Relaxed structures from a DFT study of the intrinsic stacking fault on (111) in a random zinc-blende CdTe0.833Se0.167 alloy

They can include metastable forms and reference structures, such as a clean host or a free molecule. Learned potentials proposed many of the starting structures, and made any amorphous part.

The alloy (Cd72Se12Te60), relaxed in r2SCAN:
144
Lattice="13.7573 -7.9428 0 0 15.8856 0 0 -2.6476 22.4804" pbc="T T T"
Cd 11.604 -6.668 0.419
Cd 9.199 -2.64 0.414
Cd 4.568 -2.521 0.443
Cd 2.309 1.181 0.433
Cd 6.764 1.258 0.428
Cd 13.755 5.43 0.44
Cd 11.45 1.344 0.477
Cd 4.593 5.247 0.454
Cd 9.149 5.277 0.48
Cd 6.884 9.287 0.467
Cd 0.011 5.292 0.581
Cd 2.268 9.296 0.595
Te 9.221 -2.649 3.246
Te 11.516 -6.609 3.253
Te 4.547 -2.639 3.28
Te 2.303 1.312 3.283
Te 6.864 1.326 3.27
Te 11.532 1.298 3.298
Se 0.034 5.327 3.258
Te 4.521 5.295 3.289
Te 9.168 5.292 3.301
Se 2.248 9.25 3.28
Te 6.817 9.274 3.291
Te 0.042 13.245 3.283
Cd 0.035 2.79 4.129
Cd 2.189 6.695 4.115
Cd 9.169 -5.317 4.18
Cd 11.589 -1.399 4.163
Cd 6.898 -1.35 4.202
Cd 9.207 2.617 4.228
Cd 6.841 6.609 4.223
Cd 11.487 6.609 4.249
Cd 4.431 10.546 4.154
Cd 0.101 10.57 4.215
Cd 4.58 2.651 4.319
Cd 2.29 -1.306 4.377
Te 9.18 -5.328 7.016
Te 6.832 -1.292 7.022
Te 11.497 -1.345 6.997
Te 0.068 2.632 6.961
Se 4.57 2.618 7.006
Te 2.271 6.618 6.955
Te 6.845 6.572 7.047
Te 4.517 10.653 6.995
Se 2.321 -1.304 7.053
Te 9.153 2.646 7.063
Te 11.503 6.57 7.077
Te 0.019 10.653 7.068
Cd 6.874 -3.972 7.933
Cd 11.509 -4.009 7.949
Cd 0.113 -0.043 7.884
Cd 4.481 0.073 7.863
Cd 2.406 3.938 7.878
Cd 6.753 3.874 7.942
Cd 4.553 7.983 7.914
Cd 9.182 -0.03 7.961
Cd 9.175 7.894 7.984
Cd 0.007 7.972 7.992
Cd 2.287 12.068 8.037
Cd 11.439 3.933 8.146
Te 0.023 -0.07 10.721
Te 4.555 -0.02 10.701
Te 2.303 3.979 10.716
Te 4.55 7.993 10.741
Se 2.243 11.96 10.719
Te 6.845 -3.96 10.768
Te 11.468 -3.976 10.771
Te 9.212 0.02 10.797
Te 13.73 0.09 10.819
Se 11.484 3.944 10.842
Te 6.913 3.959 10.778
Te 9.199 7.872 10.814
Cd 4.443 -2.699 11.635
Cd 13.751 5.18 11.62
Cd 2.29 9.443 11.639
Cd 11.507 -6.64 11.706
Cd 2.283 1.321 11.703
Cd 6.856 1.285 11.71
Cd 0.01 5.333 11.701
Cd 4.596 5.321 11.686
Cd 6.891 9.255 11.698
Cd 9.165 -2.643 11.756
Cd 11.439 1.442 11.834
Cd 9.29 5.198 11.775
Te 11.464 -6.64 14.545
Te 4.555 -2.659 14.478
Te 13.726 -2.613 14.538
Te 2.301 1.321 14.529
Te 6.944 1.337 14.546
Se 11.415 1.38 14.529
Se 9.218 5.238 14.475
Te 13.705 5.233 14.463
Te 4.623 5.304 14.511
Te 6.903 9.232 14.527
Te 2.236 9.321 14.484
Te 9.21 -2.618 14.594
Cd 13.623 0.104 15.38
Cd 11.372 3.922 15.401
Cd 7.001 4.044 15.394
Cd 9.189 7.768 15.386
Cd 4.535 7.973 15.434
Cd 6.869 -3.971 15.455
Cd 0.008 -0.061 15.457
Cd 4.62 -0.007 15.473
Cd 9.287 0.066 15.519
Cd 2.297 3.997 15.459
Cd 2.265 11.947 15.538
Cd 11.479 -4.001 15.591
Se 9.22 -0.022 18.216
Te 13.667 -0.032 18.225
Te 6.907 3.96 18.237
Te 11.453 3.954 18.246
Te 9.2 7.964 18.226
Te 13.744 -7.955 18.293
Te 6.914 -3.918 18.29
Se 11.452 -3.937 18.277
Te 4.636 -0.03 18.305
Te 2.256 3.959 18.287
Te 4.558 7.943 18.266
Te 2.283 11.927 18.368
Cd 11.473 -6.475 19.143
Cd 9.284 -2.569 19.097
Cd 7.034 1.256 19.106
Cd 13.652 -2.703 19.185
Cd 2.313 1.299 19.23
Cd 11.345 1.281 19.172
Cd 4.581 5.277 19.221
Cd 9.179 5.318 19.22
Cd 2.218 9.221 19.217
Cd 6.884 9.28 19.171
Cd 13.717 5.289 19.345
Cd 4.607 -2.663 19.357
Te 9.152 -2.616 21.944
Te 6.887 1.276 21.949
Te 11.512 -6.626 21.983
Se 4.555 -2.648 22.035
Te 11.476 1.359 21.998
Te 0 5.285 22.033
Te 9.212 5.306 22.036
Te 2.278 9.296 22.046
Te 6.852 9.308 22.001
Se 0.046 13.243 22.026
Te 2.273 1.243 22.059
Te 4.559 5.294 22.055

The alloy (Cd72Se12Te60), relaxed in r2SCAN:
144
Lattice="13.7573 -7.9428 0 0 15.8856 0 2.2929 1.3238 22.4809" pbc="T T T"
Cd 9.199 -2.646 0.425
Cd 2.319 1.183 0.427
Cd 6.756 1.247 0.443
Cd 13.745 5.426 0.425
Cd 11.595 9.217 0.396
Cd 4.568 -2.505 0.45
Cd 11.454 1.347 0.487
Cd 4.587 5.252 0.461
Cd 9.157 5.288 0.478
Cd 6.884 9.291 0.457
Cd 13.776 -2.66 0.589
Cd 2.266 9.292 0.59
Te 11.512 9.272 3.236
Te 9.219 -2.656 3.255
Se 13.793 -2.623 3.264
Te 2.306 1.308 3.278
Te 6.861 1.322 3.282
Te 11.532 1.297 3.306
Te 4.516 5.294 3.294
Te 9.168 5.296 3.298
Te 13.793 5.3 3.272
Se 2.243 9.248 3.277
Te 6.815 9.277 3.283
Te 4.549 13.249 3.285
Cd 13.789 -5.164 4.123
Cd 2.185 6.695 4.12
Cd 4.426 10.544 4.148
Cd 6.901 -1.353 4.215
Cd 11.588 -1.403 4.162
Cd 9.206 2.62 4.225
Cd 13.859 2.63 4.217
Cd 6.838 6.613 4.215
Cd 11.488 6.61 4.247
Cd 9.171 10.56 4.184
Cd 4.576 2.651 4.325
Cd 2.284 14.574 4.371
Te 13.83 -5.315 6.956
Te 6.841 -1.288 7.032
Te 11.496 -1.346 6.995
Se 4.571 2.623 7.011
Te 2.27 6.621 6.958
Te 6.841 6.58 7.038
Te 9.187 10.556 7.021
Te 4.507 10.654 6.991
Se 2.321 14.575 7.047
Te 9.153 2.657 7.06
Te 13.777 2.719 7.072
Te 11.506 6.571 7.076
Cd 4.479 0.072 7.849
Cd 2.403 3.941 7.88
Cd 6.753 3.886 7.94
Cd 13.876 7.896 7.885
Cd 4.552 7.987 7.92
Cd 6.869 11.908 7.916
Cd 11.52 -4.009 7.952
Cd 9.192 -0.015 7.964
Cd 13.76 0.036 7.982
Cd 9.173 7.888 7.981
Cd 2.287 12.07 8.059
Cd 11.438 3.937 8.153
Te 4.545 -0.024 10.685
Te 2.303 3.985 10.719
Te 13.79 7.861 10.72
Te 4.545 7.988 10.747
Te 6.827 11.913 10.749
Se 2.238 11.96 10.744
Te 11.488 -3.973 10.774
Te 9.227 0.043 10.8
Te 13.724 0.098 10.808
Te 6.92 3.974 10.776
Te 9.193 7.851 10.811
Se 11.482 3.941 10.853
Cd 13.737 5.176 11.648
Cd 2.282 9.433 11.644
Cd 4.444 13.192 11.649
Cd 9.152 -2.643 11.684
Cd 13.782 -2.586 11.718
Cd 2.285 1.328 11.7
Cd 6.843 1.291 11.667
Cd 4.599 5.315 11.7
Cd 6.891 9.246 11.691
Cd 11.505 9.231 11.67
Cd 9.299 5.189 11.816
Cd 11.463 1.45 11.874
Te 9.187 -2.615 14.514
Te 2.31 1.332 14.526
Te 6.918 1.339 14.5
Se 9.23 5.213 14.52
Te 13.68 5.24 14.494
Te 4.632 5.295 14.526
Te 6.908 9.22 14.519
Te 11.458 9.218 14.504
Te 2.231 9.29 14.491
Te 4.564 13.25 14.491
Te 13.755 -2.574 14.558
Se 11.459 1.388 14.574
Cd 11.468 -4 15.441
Cd 9.275 0.072 15.413
Cd 7 4.015 15.417
Cd 9.188 7.759 15.392
Cd 4.544 7.967 15.437
Cd 6.881 11.906 15.433
Cd 4.624 0.02 15.512
Cd 13.641 0.109 15.522
Cd 11.376 3.914 15.511
Cd 2.305 3.994 15.489
Cd 13.774 7.91 15.451
Cd 2.267 11.931 15.475
Se 13.719 0.068 18.227
Se 11.467 3.927 18.207
Te 9.18 7.88 18.237
Te 11.495 -3.927 18.27
Te 9.228 0.061 18.256
Te 2.272 3.978 18.317
Te 6.932 3.952 18.263
Te 4.53 7.935 18.27
Te 13.769 7.92 18.287
Te 2.222 11.877 18.295
Te 6.867 11.902 18.266
Te 4.592 0.006 18.352
Cd 13.765 -2.456 19.143
Cd 11.569 1.4 19.133
Cd 13.609 5.23 19.145
Cd 9.171 -2.613 19.178
Cd 9.308 5.202 19.16
Cd 4.617 5.279 19.217
Cd 2.169 9.192 19.195
Cd 6.866 9.23 19.212
Cd 11.457 9.276 19.177
Cd 4.545 13.197 19.237
Cd 2.28 1.322 19.35
Cd 6.916 1.319 19.32
Te 9.139 -2.595 22.007
Te 13.807 -2.644 21.983
Se 2.345 1.333 22.029
Se 6.852 1.327 22.008
Te 11.445 1.354 21.969
Te 4.572 5.215 22.049
Te 9.178 5.241 21.986
Te 13.759 5.323 21.981
Te 2.288 9.246 22.041
Te 6.85 9.265 22.048
Te 11.496 9.278 22.006
Te 4.577 13.272 22.061

The alloy (Cd72Se12Te60), relaxed in r2SCAN:
144
Lattice="13.7573 -7.9428 0 0 15.8856 0 -2.2929 1.3238 22.4802" pbc="T T T"
Cd 11.601 -6.667 0.399
Cd 9.204 -2.637 0.42
Cd 2.311 1.19 0.422
Cd 6.766 1.25 0.425
Cd -0.002 13.377 0.438
Cd 4.557 -2.516 0.451
Cd 11.446 1.341 0.488
Cd 4.592 5.244 0.455
Cd 9.154 5.286 0.468
Cd 6.888 9.276 0.456
Cd 0.014 5.286 0.596
Cd 2.266 9.303 0.611
Te 11.518 -6.611 3.238
Te 9.223 -2.652 3.25
Te 2.306 1.311 3.275
Te 6.867 1.32 3.268
Te 11.532 1.296 3.307
Se 0.036 5.324 3.269
Te 4.521 5.29 3.29
Te 9.17 5.293 3.29
Se 2.247 9.251 3.293
Te 6.818 9.268 3.283
Te 0.044 13.246 3.282
Te 4.547 13.242 3.285
Cd 0.035 2.783 4.128
Cd 2.192 6.693 4.12
Cd 6.899 -1.353 4.204
Cd 11.589 -1.402 4.169
Cd 9.205 2.621 4.225
Cd 6.842 6.605 4.218
Cd 11.487 6.61 4.242
Cd 4.436 10.541 4.159
Cd 0.1 10.575 4.221
Cd 9.171 10.562 4.175
Cd 4.582 2.646 4.318
Cd 2.293 -1.304 4.376
Te 6.829 -1.293 7.023
Te 11.49 -1.343 7.001
Te 0.07 2.636 6.96
Se 4.571 2.619 7.006
Te 2.27 6.62 6.959
Te 6.842 6.57 7.041
Te 4.513 10.648 7.001
Te 9.18 10.555 7.012
Se 2.326 -1.302 7.052
Te 9.15 2.656 7.061
Te 11.501 6.572 7.071
Te 0.014 10.662 7.074
Cd 11.508 -4.01 7.949
Cd 0.114 -0.044 7.87
Cd 4.483 0.077 7.871
Cd 2.409 3.94 7.88
Cd 6.748 3.877 7.947
Cd 4.555 7.979 7.924
Cd 6.872 11.91 7.927
Cd 9.175 -0.019 7.955
Cd 9.17 7.89 7.979
Cd 0.003 7.977 7.982
Cd 2.286 12.072 8.043
Cd 11.433 3.941 8.157
Te 4.562 -0.011 10.711
Te 2.322 3.983 10.719
Se 2.242 11.964 10.726
Te 0.031 15.808 10.704
Te 11.473 -3.977 10.77
Te 9.201 0.033 10.79
Te 6.912 3.962 10.785
Te 9.192 7.856 10.809
Te -0.029 8.034 10.806
Te 4.557 7.978 10.752
Te 6.84 11.918 10.761
Se 11.475 3.949 10.854
Cd 2.294 9.437 11.618
Cd -0.013 13.125 11.631
Cd 4.447 13.193 11.635
Cd 9.158 -2.635 11.722
Cd 2.278 1.323 11.695
Cd 6.857 1.299 11.739
Cd 0.025 5.335 11.686
Cd 4.609 5.314 11.735
Cd 6.895 9.25 11.701
Cd 11.507 9.229 11.669
Cd 11.438 1.438 11.824
Cd 9.278 5.193 11.808
Te 2.283 1.327 14.522
Se 11.416 1.366 14.518
Se 9.192 5.229 14.511
Te -0.01 5.33 14.521
Te 6.912 9.23 14.53
Te 11.462 9.208 14.504
Te 2.244 9.299 14.46
Te -0.072 13.194 14.474
Te 4.563 13.243 14.476
Te 9.206 -2.597 14.557
Te 6.948 1.354 14.579
Te 4.639 5.293 14.566
Cd 6.885 -3.966 15.434
Cd 11.359 3.904 15.389
Cd 9.196 7.768 15.404
Cd -0.133 8.042 15.374
Cd 4.543 7.981 15.447
Cd 11.476 -4.023 15.471
Cd 4.605 0.017 15.465
Cd 9.293 0.066 15.537
Cd 2.294 3.989 15.489
Cd 7.002 4.035 15.516
Cd 2.259 11.933 15.467
Cd 0.004 15.846 15.496
Se 9.185 0.059 18.237
Te 11.38 3.915 18.229
Se 6.925 3.953 18.214
Te -0.063 7.945 18.222
Te 11.447 -3.985 18.303
Te 6.908 -3.91 18.265
Te 4.633 0.06 18.296
Te 2.33 3.946 18.318
Te 4.577 7.927 18.278
Te 9.176 7.902 18.252
Te 2.279 11.914 18.288
Te 0 15.878 18.34
Cd 9.196 -2.467 19.141
Cd 7.013 1.405 19.086
Cd 4.735 5.217 19.119
Cd 4.587 -2.615 19.209
Cd 11.367 1.26 19.221
Cd 9.059 5.234 19.179
Cd 0.008 5.298 19.214
Cd 2.244 9.243 19.231
Cd 6.889 9.292 19.169
Cd -0.073 13.185 19.215
Cd 2.309 1.303 19.345
Cd 11.441 9.245 19.333
Te 6.865 1.354 21.936
Te 4.554 -2.602 22.03
Te 9.224 -2.645 21.982
Se -2.243 1.331 22.016
Se 2.261 1.323 22.026
Te -0.021 5.224 22.047
Te 4.596 5.243 21.959
Te 9.187 5.324 22.003
Te 6.921 9.279 22.001
Te -0.018 13.267 22.044
Te 11.466 1.311 22.057
Te 2.252 9.265 22.062

The alloy (Cd72Se12Te60), relaxed in r2SCAN:
144
Lattice="13.7573 -7.9428 0 0 15.8856 0 2.2929 1.3238 22.4803" pbc="T T T"
Cd 4.607 -2.492 0.411
Cd 2.332 1.195 0.395
Cd 11.421 1.334 0.449
Cd 13.772 5.436 0.448
Cd 11.595 9.199 0.401
Cd 6.897 9.285 0.432
Cd 9.193 -2.666 0.477
Cd 6.74 1.242 0.488
Cd 4.568 5.257 0.474
Cd 9.142 5.254 0.458
Cd 13.749 -2.651 0.577
Cd 2.287 9.321 0.612
Te 11.515 9.265 3.24
Te 9.221 -2.66 3.294
Se 13.786 -2.619 3.256
Te 2.311 1.314 3.254
Te 6.856 1.323 3.315
Te 11.524 1.294 3.279
Te 4.511 5.299 3.304
Te 9.166 5.286 3.284
Te 13.806 5.302 3.288
Se 2.253 9.258 3.292
Te 6.822 9.278 3.262
Te 4.562 13.254 3.255
Cd 13.794 -5.163 4.111
Cd 2.177 6.7 4.12
Cd 4.444 10.556 4.142
Cd 6.894 -1.356 4.232
Cd 11.593 -1.394 4.172
Cd 9.213 2.619 4.231
Cd 13.849 2.624 4.209
Cd 6.844 6.616 4.203
Cd 11.484 6.601 4.242
Cd 9.172 10.546 4.192
Cd 4.565 2.656 4.334
Cd 2.305 14.585 4.359
Te 13.825 -5.312 6.946
Te 6.831 -1.293 7.048
Te 11.492 -1.341 7.005
Se 4.559 2.624 7.019
Te 2.26 6.625 6.96
Te 6.844 6.576 7.027
Te 9.182 10.545 7.027
Te 4.519 10.653 6.984
Se 2.327 14.584 7.037
Te 9.152 2.652 7.064
Te 13.772 2.713 7.065
Te 11.503 6.564 7.072
Cd 11.513 -4.01 7.944
Cd 4.476 0.077 7.871
Cd 2.392 3.945 7.884
Cd 6.749 3.883 7.93
Cd 13.873 7.897 7.867
Cd 4.554 7.982 7.906
Cd 6.874 11.905 7.933
Cd 9.182 -0.019 7.971
Cd 13.755 0.038 8
Cd 9.173 7.878 7.991
Cd 2.289 12.072 8.023
Cd 11.437 3.932 8.155
Te 4.55 -0.012 10.709
Te 2.292 3.992 10.724
Te 13.787 7.869 10.703
Te 4.562 7.982 10.734
Se 2.252 11.963 10.708
Te 11.474 -3.971 10.767
Te 9.212 0.043 10.808
Te 13.721 0.104 10.825
Te 6.916 3.972 10.766
Te 9.2 7.844 10.821
Te 6.841 11.916 10.766
Se 11.483 3.937 10.851
Cd 13.752 5.176 11.605
Cd 2.303 9.438 11.606
Cd 4.448 13.19 11.634
Cd 9.158 -2.633 11.716
Cd 13.762 -2.588 11.712
Cd 2.274 1.333 11.696
Cd 6.847 1.308 11.699
Cd 4.598 5.31 11.692
Cd 6.902 9.245 11.691
Cd 11.506 9.238 11.668
Cd 9.293 5.175 11.807
Cd 11.442 1.446 11.874
Te 13.71 5.237 14.44
Te 2.26 9.312 14.443
Te 9.204 -2.596 14.545
Te 13.718 -2.596 14.548
Te 2.285 1.329 14.52
Te 6.936 1.373 14.532
Se 9.205 5.187 14.508
Te 4.634 5.286 14.514
Te 6.901 9.217 14.516
Te 11.471 9.224 14.498
Te 4.558 13.236 14.472
Se 11.413 1.373 14.575
Cd 6.855 -1.299 15.441
Cd 13.65 2.581 15.417
Cd 7.036 6.517 15.393
Cd 11.359 6.526 15.358
Cd 2.326 6.654 15.399
Cd 4.584 10.573 15.446
Cd 9.188 10.602 15.431
Cd 13.743 -5.283 15.49
Cd 11.459 -1.155 15.52
Cd 4.596 2.631 15.5
Cd 9.258 2.686 15.532
Cd 2.237 14.539 15.451
Se 11.454 -1.251 18.218
Se 9.183 2.598 18.235
Te 2.26 6.642 18.235
Te 6.92 6.569 18.237
Te 11.422 6.55 18.198
Te 13.76 -5.259 18.321
Te 6.928 -1.267 18.279
Te 4.621 2.633 18.338
Te 13.695 2.592 18.251
Te 4.594 10.594 18.274
Te 9.192 10.623 18.263
Te 2.293 14.584 18.288
Cd 9.301 -2.565 19.124
Cd 13.63 -2.534 19.143
Cd 11.344 1.274 19.141
Cd 9.175 5.116 19.16
Cd 4.561 5.323 19.207
Cd 13.743 5.266 19.174
Cd 6.902 9.244 19.213
Cd 11.458 9.209 19.173
Cd 2.284 9.278 19.24
Cd 4.626 13.259 19.223
Cd 2.3 1.341 19.344
Cd 7.001 1.395 19.266
Te 13.782 -2.663 21.989
Te 9.17 -2.603 21.966
Se 2.353 1.333 22.028
Se 6.867 1.343 21.968
Te 11.393 1.318 21.983
Te 4.55 5.236 22.042
Te 9.141 5.221 21.991
Te 13.788 5.331 22.006
Te 11.504 9.247 22.005
Te 2.307 9.273 22.077
Te 6.847 9.267 22.052
Te 4.6 13.291 22.054

The alloy (Cd72Se12Te60), relaxed in r2SCAN:
144
Lattice="13.7573 -7.9428 0 0 15.8856 0 -2.2929 1.3238 22.4795" pbc="T T T"
Cd 11.609 -6.695 0.402
Cd 9.226 -2.653 0.418
Cd 4.575 -2.506 0.446
Cd 2.304 1.211 0.398
Cd 6.754 1.262 0.43
Cd 0.011 13.358 0.445
Cd 11.454 1.329 0.504
Cd 4.54 5.272 0.467
Cd 9.156 5.262 0.451
Cd 6.898 9.278 0.454
Cd 0.005 5.301 0.614
Cd 2.253 9.312 0.597
Te 11.515 -6.62 3.241
Te 9.227 -2.66 3.253
Te 2.304 1.322 3.255
Te 6.858 1.324 3.274
Te 11.535 1.293 3.319
Se 0.032 5.331 3.281
Te 4.503 5.298 3.299
Te 9.172 5.285 3.278
Se 2.242 9.255 3.281
Te 6.821 9.27 3.28
Te 0.046 13.244 3.286
Te 4.552 13.25 3.28
Cd 0.032 2.782 4.12
Cd 2.182 6.707 4.135
Cd 4.435 10.545 4.143
Cd 6.905 -1.352 4.205
Cd 11.582 -1.403 4.184
Cd 9.202 2.617 4.224
Cd 6.843 6.602 4.2
Cd 11.484 6.602 4.244
Cd 0.102 10.574 4.229
Cd 9.173 10.556 4.183
Cd 4.574 2.651 4.321
Cd 2.295 -1.293 4.362
Se 2.328 -1.3 7.04
Te 6.835 -1.291 7.027
Te 11.492 -1.345 7.013
Te 0.07 2.63 6.952
Se 4.566 2.622 7.009
Te 2.269 6.626 6.971
Te 6.846 6.572 7.026
Te 9.185 10.549 7.02
Te 4.518 10.652 6.986
Te 9.151 2.65 7.059
Te 11.503 6.565 7.073
Te 0.02 10.656 7.079
Cd 11.515 -4.014 7.95
Cd 0.116 -0.047 7.868
Cd 4.483 0.076 7.866
Cd 2.4 3.942 7.88
Cd 6.751 3.88 7.935
Cd 4.564 7.985 7.913
Cd 6.875 11.91 7.923
Cd 9.179 -0.02 7.97
Cd 9.172 7.882 7.985
Cd 0 7.976 8.004
Cd 2.293 12.075 8.031
Cd 11.435 3.932 8.151
Te 4.549 -0.01 10.706
Te 2.293 3.991 10.721
Te 4.566 7.99 10.74
Se 2.246 11.963 10.714
Te 0.023 15.808 10.702
Te 11.475 -3.976 10.771
Te 9.206 0.038 10.805
Se 11.48 3.934 10.847
Te 6.916 3.974 10.771
Te 9.193 7.847 10.817
Te -0.035 8.038 10.829
Te 6.838 11.921 10.758
Cd 2.3 9.436 11.609
Cd -0.013 13.118 11.609
Cd 4.444 13.192 11.63
Cd 9.159 -2.638 11.714
Cd 2.266 1.331 11.691
Cd 6.846 1.309 11.703
Cd 0.006 5.346 11.722
Cd 4.595 5.315 11.687
Cd 11.5 9.233 11.669
Cd 6.905 9.257 11.702
Cd 9.296 5.18 11.807
Cd 11.439 1.441 11.861
Te 2.26 9.308 14.447
Te -0.058 13.185 14.445
Te 9.214 -2.609 14.543
Te 2.265 1.328 14.514
Te 6.941 1.372 14.535
Se 9.222 5.196 14.508
Te 4.63 5.299 14.507
Te 6.912 9.226 14.528
Te 11.472 9.221 14.499
Te 4.553 13.233 14.468
Se 11.417 1.368 14.56
Te -0.042 5.336 14.558
Cd 6.862 -1.313 15.417
Cd 7.044 6.513 15.374
Cd 11.364 6.541 15.399
Cd 2.315 6.651 15.411
Cd -0.109 10.526 15.405
Cd 4.583 10.57 15.45
Cd 2.233 14.538 15.448
Cd 9.206 -5.289 15.463
Cd 11.456 -1.152 15.518
Cd 4.583 2.634 15.458
Cd -0.028 2.654 15.519
Cd 9.273 2.692 15.517
Te 6.945 -1.291 18.25
Se 11.446 -1.239 18.219
Se 9.22 2.612 18.219
Te 2.238 6.64 18.248
Te 6.931 6.552 18.216
Te 11.433 6.585 18.245
Te -0.08 10.546 18.237
Te 9.23 -5.272 18.297
Te 2.282 -1.305 18.285
Te 4.595 2.629 18.289
Te 4.59 10.586 18.278
Te -0.024 2.679 18.354
Cd 9.313 -2.567 19.144
Cd 7.006 1.402 19.131
Cd 4.626 -2.618 19.197
Cd 11.355 1.269 19.173
Cd 9.192 5.12 19.173
Cd 4.563 5.316 19.16
Cd -0.154 5.41 19.165
Cd 6.915 9.23 19.169
Cd 2.254 9.29 19.228
Cd -0.015 13.201 19.197
Cd 2.29 1.342 19.336
Cd 11.469 9.214 19.331
Te 9.248 -2.673 21.99
Te 4.571 -2.601 22.022
Se -2.233 1.309 22.017
Se 2.256 1.333 22.019
Te 11.46 1.309 22.025
Te 6.858 1.351 21.978
Te -0.057 5.248 22.009
Te 4.547 5.268 21.995
Te 9.204 5.302 22.001
Te 6.923 9.259 22.002
Te 0.003 13.277 22.032
Te 2.251 9.288 22.062

The alloy (Cd72Se12Te60), relaxed in r2SCAN:
144
Lattice="13.7573 -7.9428 0 0 15.8856 0 0 -2.6476 22.4803" pbc="T T T"
Cd 11.598 -6.728 0.425
Cd 9.206 -2.665 0.428
Cd 4.586 -2.508 0.44
Cd 2.311 1.189 0.421
Cd 6.765 1.275 0.42
Cd 13.747 5.42 0.428
Cd 6.899 9.262 0.447
Cd 11.443 1.354 0.49
Cd 4.581 5.274 0.461
Cd 9.152 5.257 0.497
Cd 0.005 5.309 0.568
Cd 2.259 9.321 0.599
Se 0.031 5.333 3.249
Te 11.512 -6.632 3.258
Te 9.221 -2.659 3.26
Te 4.555 -2.637 3.276
Te 2.302 1.313 3.273
Te 6.858 1.329 3.267
Te 11.531 1.299 3.307
Te 4.513 5.299 3.294
Te 9.171 5.283 3.31
Se 2.247 9.254 3.283
Te 6.824 9.266 3.274
Te 0.041 13.241 3.274
Cd 0.029 2.79 4.11
Cd 2.181 6.699 4.12
Cd 4.44 10.544 4.14
Cd 9.171 -5.33 4.186
Cd 11.587 -1.4 4.167
Cd 6.902 -1.345 4.207
Cd 9.202 2.609 4.235
Cd 6.84 6.607 4.217
Cd 0.102 10.573 4.22
Cd 4.575 2.653 4.32
Cd 11.492 6.594 4.265
Cd 2.291 -1.307 4.362
Te 0.067 2.636 6.945
Te 9.182 -5.333 7.022
Se 2.325 -1.301 7.039
Te 6.835 -1.287 7.028
Te 11.494 -1.342 7.001
Se 4.565 2.625 7.008
Te 2.266 6.624 6.96
Te 6.841 6.575 7.039
Te 4.518 10.655 6.983
Te 9.151 2.65 7.067
Te 11.503 6.566 7.09
Te 0.017 10.661 7.072
Cd 6.873 -3.972 7.926
Cd 11.512 -4.009 7.948
Cd 0.118 -0.039 7.869
Cd 4.481 0.078 7.861
Cd 2.397 3.941 7.881
Cd 6.749 3.88 7.939
Cd 4.553 7.989 7.911
Cd 9.184 -0.021 7.97
Cd 9.169 7.886 7.989
Cd 0.001 7.98 7.992
Cd 2.292 12.073 8.03
Cd 11.435 3.93 8.159
Te 0.027 -0.076 10.704
Te 4.552 -0.014 10.701
Te 2.294 3.979 10.722
Te 4.558 7.99 10.738
Se 2.248 11.958 10.713
Te 6.841 -3.967 10.762
Te 11.473 -3.979 10.771
Te 9.217 0.039 10.806
Te 13.726 0.103 10.819
Te 6.919 3.967 10.774
Te 9.188 7.847 10.819
Se 11.481 3.933 10.856
Cd 4.445 -2.695 11.626
Cd 13.749 5.176 11.603
Cd 2.299 9.438 11.626
Cd 11.499 -6.658 11.669
Cd 9.16 -2.635 11.715
Cd 2.275 1.319 11.704
Cd 6.85 1.298 11.702
Cd 4.596 5.314 11.674
Cd 0.007 5.353 11.697
Cd 6.896 9.252 11.704
Cd 9.295 5.182 11.808
Cd 11.448 1.439 11.874
Te 13.71 5.241 14.44
Te 11.464 -6.676 14.498
Te 4.548 -2.652 14.464
Te 9.206 -2.595 14.545
Te 13.716 -2.585 14.532
Te 2.275 1.306 14.527
Te 6.94 1.361 14.534
Se 9.219 5.203 14.509
Te 4.634 5.306 14.493
Te 6.897 9.226 14.53
Te 2.261 9.319 14.465
Se 11.428 1.371 14.574
Cd 9.195 -5.281 15.433
Cd 6.844 -1.319 15.439
Cd 4.587 2.647 15.443
Cd 13.652 2.598 15.436
Cd 7.042 6.517 15.387
Cd 11.376 6.522 15.402
Cd 2.322 6.652 15.401
Cd 13.73 -5.27 15.452
Cd 2.235 -1.372 15.486
Cd 11.456 -1.155 15.528
Cd 9.27 2.692 15.498
Cd 4.583 10.587 15.474
Se 11.447 -1.253 18.23
Se 9.207 2.612 18.194
Te 11.459 6.549 18.249
Te 2.247 6.635 18.238
Te 6.925 6.556 18.232
Te 9.213 -5.262 18.262
Te 13.739 -5.235 18.279
Te 2.287 -1.344 18.33
Te 6.903 -1.305 18.275
Te 13.69 2.626 18.271
Te 4.605 2.658 18.272
Te 4.597 10.615 18.304
Cd 9.291 -2.565 19.138
Cd 11.347 1.274 19.127
Cd 6.998 1.402 19.109
Cd 11.478 -6.666 19.197
Cd 13.623 -2.535 19.175
Cd 2.28 1.35 19.23
Cd 9.188 5.117 19.165
Cd 4.557 5.326 19.211
Cd 6.92 9.237 19.174
Cd 2.274 9.277 19.212
Cd 4.619 -2.622 19.342
Cd 13.749 5.262 19.327
Te 11.518 -6.676 22.031
Se 4.561 -2.636 22.024
Te 9.152 -2.632 21.983
Te 13.751 -2.63 22.028
Te 6.871 1.302 21.956
Te 11.468 1.353 21.967
Te 4.541 5.316 22.05
Te 9.212 5.26 21.994
Te 2.292 9.319 22.044
Te 6.859 9.293 22.006
Se 0.058 13.232 22.014
Te 2.268 1.257 22.06
